Relaxed crystal structures

Cs3CrCl5 (I4/mcm), relaxed in PBE:
{"group": "I4/mcm", "cell": {"a": 9.798, "c": 13.879}, "sites": [["Cs", "4a", 0, 0, 0.25], ["Cs", "8h", 0.1683, 0.6683, 0], ["Cr", "4b", 0, 0.5, 0.25], ["Cl", "4c", 0, 0, 0], ["Cl", "16l", 0.1468, 0.6468, 0.3317]]}

Cs2KCrCl5 (I4/mcm), relaxed in PBE:
{"group": "I4/mcm", "cell": {"a": 10.285, "c": 12.302}, "sites": [["K", "4a", 0, 0, 0.25], ["Cs", "8h", 0.1706, 0.6706, 0], ["Cr", "4b", 0, 0.5, 0.25], ["Cl", "4c", 0, 0, 0], ["Cl", "16l", 0.1462, 0.6462, 0.324]]}

Cs2RbMnCl5 (I4/mcm), relaxed in PBE:
{"group": "I4/mcm", "cell": {"a": 9.377, "c": 14.848}, "sites": [["Rb", "4a", 0, 0, 0.25], ["Cs", "8h", 0.1654, 0.6654, 0], ["Mn", "4b", 0, 0.5, 0.25], ["Cl", "4c", 0, 0, 0], ["Cl", "16l", 0.1423, 0.6423, 0.3432]]}
